Relaxed surfaces of Nd2CuO4 (I4/mmm)

Miller indices refer to the conventional cell with roughly a = 3.9 Å, c = 12.2 Å. A slab's termination, or an adsorbate's site, needn't be the most stable one. Unless it was free, the lattice is the bulk crystal's, which may come from another functional.

A (103) slab (6 Cu, 12 Nd and 24 O atoms), relaxed in r2SCAN with the first 16 atoms held:
42
Lattice="7.894 0 0 1.9735 8.5303 0 0 0 24.0446" pbc="T T F"
O 1.974 7.161 9.353
O 5.921 7.161 9.353
O 1.974 2.211 10.063
O 5.921 2.211 10.063
Nd 3.947 8.479 10.623
Nd 7.894 8.479 10.623
Cu 1.974 5.791 10.773
O 3.947 5.791 10.773
Cu 5.921 5.791 10.773
O 7.894 5.791 10.773
Nd 3.947 3.103 10.923
Nd 7.894 3.103 10.923
O 3.947 0.841 11.484
O 7.894 0.841 11.484
O 1.974 4.421 12.194
O 5.921 4.421 12.194
O 7.901 1.564 6.94
O 1.957 5.064 7.161
O 5.944 5.076 7.18
Nd 1.832 2.774 7.8
Nd 6.067 2.77 7.802
Cu 0.028 0.043 7.934
O 5.81 0.01 7.986
Nd 7.91 5.942 8.026
Cu 5.903 8.444 7.996
O 4.038 8.502 7.968
Nd 3.944 5.795 8.063
O 3.95 3.527 8.553
O 7.897 3.762 8.728
O 3.945 7.821 12.818
O 7.891 8.056 12.992
Cu 5.938 3.137 13.548
Nd 3.931 5.64 13.52
Nd 7.896 5.787 13.485
Cu 1.945 3.009 13.612
O 4.058 3.039 13.557
O 7.803 3.081 13.577
Nd 0.142 0.277 13.747
Nd 3.801 0.282 13.744
O 1.99 6.517 14.383
O 5.896 6.508 14.367
O 1.965 1.488 14.605

A (103) slab with H added as an adsorbate (6 Cu, 1 H, 12 Nd and 24 O atoms, net moment 1 μB), relaxed in r2SCAN with the first 13 atoms held:
43
Lattice="7.894 0 0 1.9735 8.5303 0 0 0 24.0446" pbc="T T F"
O 7.901 1.564 6.94
O 1.957 5.064 7.161
O 5.944 5.076 7.18
Nd 1.832 2.774 7.8
Nd 6.067 2.77 7.802
Cu 0.028 0.043 7.934
O 5.81 0.01 7.986
Nd 7.91 5.942 8.026
Cu 5.903 8.444 7.996
O 4.038 8.502 7.968
Nd 3.944 5.795 8.063
O 3.95 3.527 8.553
O 7.897 3.762 8.728
O 1.883 7.201 9.395
O 6.026 7.174 9.486
O 1.918 2.246 10.018
O 5.981 2.214 10.042
O 3.943 5.772 10.512
Nd 3.94 8.496 10.531
Nd 7.909 8.503 10.684
Nd 3.96 3.132 10.817
Cu 1.998 5.794 10.787
Cu 5.901 5.794 10.793
Nd 7.88 3.138 11.005
O 7.903 5.802 11.039
O 7.951 0.839 11.57
O 3.906 0.9 11.551
O 5.706 4.439 12.094
O 2.214 4.368 12.206
O 3.972 7.753 12.765
O 7.902 8.11 13.053
O 7.879 3.319 13.499
Nd 3.986 5.629 13.523
Nd 7.911 5.817 13.519
Cu 1.874 3.022 13.592
Nd 3.802 0.231 13.749
Nd 0.178 0.224 13.771
Cu 6.105 3.114 13.806
O 4.261 3.036 14.145
O 2.023 6.508 14.401
O 5.919 6.514 14.416
O 1.985 1.511 14.607
H 3.966 2.827 15.04

A (103) slab with H added as an adsorbate (6 Cu, 1 H, 12 Nd and 24 O atoms, net moment 1 μB), relaxed in r2SCAN with the first 13 atoms held:
43
Lattice="7.894 0 0 1.9735 8.5303 0 0 0 24.0446" pbc="T T F"
O 7.901 1.564 6.94
O 1.957 5.064 7.161
O 5.944 5.076 7.18
Nd 1.832 2.774 7.8
Nd 6.067 2.77 7.802
Cu 0.028 0.043 7.934
O 5.81 0.01 7.986
Nd 7.91 5.942 8.026
Cu 5.903 8.444 7.996
O 4.038 8.502 7.968
Nd 3.944 5.795 8.063
O 3.95 3.527 8.553
O 7.897 3.762 8.728
O 5.879 7.138 9.422
O 1.996 7.195 9.369
O 1.942 2.241 10.022
O 5.952 2.235 10.033
Nd 3.914 8.495 10.507
O 3.951 5.65 10.717
Nd 7.909 8.509 10.653
Cu 1.969 5.79 10.762
Cu 5.93 5.799 10.758
O 7.901 5.938 10.828
Nd 3.96 3.086 10.865
Nd 7.884 3.159 10.965
O 3.916 0.806 11.468
O 7.908 0.896 11.578
O 6.043 4.482 12.1
O 1.862 4.382 12.184
O 3.928 7.802 12.734
O 7.879 8.093 13.029
O 4.004 3.083 13.434
Nd 3.958 5.63 13.416
Nd 7.842 5.83 13.43
Cu 2.082 3.019 13.566
Nd 3.763 0.287 13.705
Cu 5.806 3.087 13.734
Nd 0.148 0.172 13.763
O 7.668 3.211 14.014
O 2.006 6.459 14.332
O 5.851 6.541 14.344
O 1.898 1.526 14.599
H 8.012 2.859 14.848

A (103) slab with H added as an adsorbate (6 Cu, 1 H, 12 Nd and 24 O atoms, net moment 1 μB), relaxed in r2SCAN with the first 13 atoms held:
43
Lattice="7.894 0 0 1.9735 8.5303 0 0 0 24.0446" pbc="T T F"
O 7.901 1.564 6.94
O 1.957 5.064 7.161
O 5.944 5.076 7.18
Nd 1.832 2.774 7.8
Nd 6.067 2.77 7.802
Cu 0.028 0.043 7.934
O 5.81 0.01 7.986
Nd 7.91 5.942 8.026
Cu 5.903 8.444 7.996
O 4.038 8.502 7.968
Nd 3.944 5.795 8.063
O 3.95 3.527 8.553
O 7.897 3.762 8.728
O 1.946 7.195 9.342
O 5.953 7.146 9.424
O 1.936 2.229 10.03
O 5.962 2.22 10.04
Nd 3.927 8.476 10.509
Nd 7.907 8.487 10.602
O 3.939 5.746 10.665
Cu 1.971 5.789 10.754
Cu 5.923 5.804 10.75
Nd 3.961 3.091 10.881
O 7.9 5.87 10.919
Nd 7.887 3.119 11.006
O 3.926 0.807 11.464
O 7.916 0.811 11.522
O 5.88 4.477 12.064
O 2.012 4.364 12.174
O 3.95 7.901 12.814
O 7.889 8.081 13.016
Nd 3.969 5.662 13.395
Nd 7.875 5.76 13.429
Cu 1.982 3.04 13.606
O 4.012 2.993 13.566
Cu 5.93 3.075 13.603
O 7.848 3.092 13.567
Nd 0.086 0.251 13.715
Nd 3.864 0.296 13.679
O 1.996 6.495 14.305
O 5.899 6.524 14.323
O 1.956 1.507 14.873
H 1.987 1.929 15.736

A (103) slab with H added as an adsorbate (6 Cu, 1 H, 12 Nd and 24 O atoms, net moment 1 μB), relaxed in r2SCAN with the first 13 atoms held:
43
Lattice="7.894 0 0 1.9735 8.5303 0 0 0 24.0446" pbc="T T F"
O 7.901 1.564 6.94
O 1.957 5.064 7.161
O 5.944 5.076 7.18
Nd 1.832 2.774 7.8
Nd 6.067 2.77 7.802
Cu 0.028 0.043 7.934
O 5.81 0.01 7.986
Nd 7.91 5.942 8.026
Cu 5.903 8.444 7.996
O 4.038 8.502 7.968
Nd 3.944 5.795 8.063
O 3.95 3.527 8.553
O 7.897 3.762 8.728
O 1.946 7.2 9.339
O 5.95 7.157 9.427
O 1.93 2.228 10.037
O 5.968 2.221 10.06
Nd 3.932 8.457 10.514
O 3.934 5.72 10.635
Nd 7.903 8.476 10.645
Cu 1.969 5.794 10.722
Cu 5.92 5.818 10.748
Nd 3.957 3.093 10.862
O 7.903 5.873 10.897
Nd 7.892 3.099 11.009
O 3.915 0.833 11.451
O 7.932 0.782 11.553
O 5.88 4.561 12.112
O 2 4.421 12.191
O 4.048 7.762 12.799
O 7.832 8.025 13.058
Nd 3.883 5.555 13.334
Nd 7.955 5.724 13.375
O 4.04 2.98 13.503
O 7.815 3.195 13.526
Cu 1.913 2.991 13.63
Cu 5.939 3.059 13.6
Nd 3.807 0.468 13.674
Nd 0.168 0.197 13.752
O 2.012 6.444 14.322
O 1.905 1.452 14.64
O 5.884 6.397 14.641
H 5.877 6.275 15.595

A (103) slab (6 Cu, 12 Nd and 24 O atoms), relaxed in r2SCAN with the first 13 atoms held:
42
Lattice="7.894 0 0 1.9735 8.5303 0 0 0 24.0446" pbc="T T F"
O 7.901 1.564 6.94
O 1.957 5.064 7.161
O 5.944 5.076 7.18
Nd 1.832 2.774 7.8
Nd 6.067 2.77 7.802
Cu 0.028 0.043 7.934
O 5.81 0.01 7.986
Nd 7.91 5.942 8.026
Cu 5.903 8.444 7.996
O 4.038 8.502 7.968
Nd 3.944 5.795 8.063
O 3.95 3.527 8.553
O 7.897 3.762 8.728
O 1.902 7.189 9.383
O 6.001 7.16 9.442
O 1.928 2.244 10.024
O 5.969 2.242 10.064
O 3.958 5.756 10.522
Nd 3.925 8.478 10.521
Nd 7.902 8.515 10.667
Cu 1.986 5.815 10.776
Cu 5.911 5.823 10.763
Nd 3.939 3.109 10.877
Nd 7.914 3.135 11.001
O 7.886 5.865 10.989
O 3.893 0.831 11.48
O 7.94 0.84 11.541
O 5.791 4.492 12.078
O 2.091 4.441 12.162
O 3.937 7.747 12.758
O 7.885 8.138 13.052
Cu 5.935 3.212 13.483
O 7.808 3.242 13.524
Nd 7.889 5.831 13.509
Cu 1.968 3.048 13.584
O 4.081 3.026 13.586
Nd 3.931 5.625 13.583
Nd 3.769 0.289 13.716
Nd 0.164 0.246 13.754
O 1.989 6.519 14.417
O 5.891 6.515 14.394
O 1.94 1.518 14.566
